Relaxed crystal structures

Sc6ZnGa (P-6m2), relaxed in r2SCAN:
{"group": "P-6m2", "cell": {"a": 6.211, "c": 5.066}, "sites": [["Zn", "1c", "1/3", "2/3", 0], ["Ga", "1f", "2/3", "1/3", 0.5], ["Sc", "3j", 0.828, 0.172, 0], ["Sc", "3k", 0.1717, 0.8283, 0.5]]}

Sc4ZnGa (P-6m2), relaxed in r2SCAN:
{"group": "P-6m2", "cell": {"a": 4.777, "c": 6.189}, "sites": [["Zn", "1c", "1/3", "2/3", 0], ["Ga", "1f", "2/3", "1/3", 0.5], ["Sc", "1e", "2/3", "1/3", 0], ["Sc", "1d", "1/3", "2/3", 0.5], ["Sc", "2g", 0, 0, 0.249]]}

Mg2ZnGa (Fm-3m), relaxed in r2SCAN:
{"group": "Fm-3m", "cell": {"a": 6.596}, "sites": [["Zn", "4a", 0, 0, 0], ["Ga", "4b", 0.5, 0.5, 0.5], ["Mg", "8c", 0.25, 0.25, 0.25]]}

NbGaAl6 (P4/mmm), relaxed in r2SCAN:
{"group": "P4/mmm", "cell": {"a": 3.928, "c": 8.298}, "sites": [["Nb", "1a", 0, 0, 0], ["Al", "1c", 0.5, 0.5, 0], ["Al", "4i", 0, 0.5, 0.2484], ["Al", "1b", 0, 0, 0.5], ["Ga", "1d", 0.5, 0.5, 0.5]]}

NbAl7 (P4/mmm), relaxed in r2SCAN:
{"group": "P4/mmm", "cell": {"a": 3.906, "c": 8.338}, "sites": [["Nb", "1a", 0, 0, 0], ["Al", "1c", 0.5, 0.5, 0], ["Al", "4i", 0, 0.5, 0.2509], ["Al", "1b", 0, 0, 0.5], ["Al", "1d", 0.5, 0.5, 0.5]]}

Sc6ZnGa (Amm2), relaxed in r2SCAN:
{"group": "Amm2", "cell": {"a": 9.002, "b": 3.402, "c": 11.566}, "sites": [["Zn", "2a", 0, 0, 0.744], ["Sc", "2a", 0, 0, 0.4408], ["Sc", "4c", 0.2057, 0, 0.1284], ["Ga", "2b", 0.5, 0, 0.2425], ["Sc", "2b", 0.5, 0, 0.5449], ["Sc", "4c", 0.2936, 0, 0.8586]]}

Sc4ZnGa (I422), relaxed in r2SCAN:
{"group": "I422", "cell": {"a": 6.658, "c": 5.849}, "sites": [["Zn", "2a", 0, 0, 0], ["Ga", "2b", 0, 0, 0.5], ["Sc", "8j", 0.1728, 0.6728, 0.25]]}

Sc6ZnGa (P4/mmm), relaxed in r2SCAN:
{"group": "P4/mmm", "cell": {"a": 3.316, "c": 15.992}, "sites": [["Zn", "1a", 0, 0, 0], ["Ga", "1b", 0, 0, 0.5], ["Sc", "2h", 0.5, 0.5, 0.1055], ["Sc", "2g", 0, 0, 0.2508], ["Sc", "2h", 0.5, 0.5, 0.393]]}

Sc5ZnGa (R3m), relaxed in r2SCAN:
{"group": "R3m", "cell": {"a": 4.844, "c": 21.604}, "sites": [["Sc", "3a", 0, 0, 0], ["Sc", "3a", 0, 0, 0.155], ["Zn", "3a", 0, 0, 0.2804], ["Sc", "3a", 0, 0, 0.4197], ["Sc", "3a", 0, 0, 0.584], ["Ga", "3a", 0, 0, 0.7205], ["Sc", "3a", 0, 0, 0.8498]]}

Sc6ZnGa (Fm-3m), relaxed in r2SCAN:
{"group": "Fm-3m", "cell": {"a": 8.777}, "sites": [["Zn", "4a", 0, 0, 0], ["Ga", "4b", 0.5, 0.5, 0.5], ["Sc", "24d", 0, 0.25, 0.25]]}

Sc4ZnGa (P4mm), relaxed in r2SCAN:
{"group": "P4mm", "cell": {"a": 4.157, "c": 7.442}, "sites": [["Sc", "2c", 0.5, 0, 0], ["Ga", "1a", 0, 0, 0.2609], ["Sc", "1a", 0, 0, 0.6345], ["Zn", "1b", 0.5, 0.5, 0.7348], ["Sc", "1b", 0.5, 0.5, 0.356]]}

Sc4ZnGa (P-6m2), no spin, relaxed in r2SCAN:
{"group": "P-6m2", "cell": {"a": 4.777, "c": 6.19}, "sites": [["Sc", "1a", 0, 0, 0], ["Sc", "1d", "1/3", "2/3", 0.5], ["Sc", "2i", "2/3", "1/3", 0.2509], ["Zn", "1b", 0, 0, 0.5], ["Ga", "1c", "1/3", "2/3", 0]]}

Sc5ZnGa2 (R-3m), relaxed in r2SCAN:
{"group": "R-3m", "cell": {"a": 4.809, "c": 23.877}, "sites": [["Sc", "3a", 0, 0, 0], ["Sc", "6c", 0, 0, 0.1315], ["Ga", "6c", 0, 0, 0.2617], ["Sc", "6c", 0, 0, 0.3863], ["Zn", "3b", 0, 0, 0.5]]}

Mg3NbGa3 (R-3m), relaxed in r2SCAN:
{"group": "R-3m", "cell": {"a": 5.629, "c": 14.869}, "sites": [["Nb", "3a", 0, 0, 0], ["Mg", "9d", 0.5, 0, 0.5], ["Ga", "9e", 0.5, 0, 0]]}
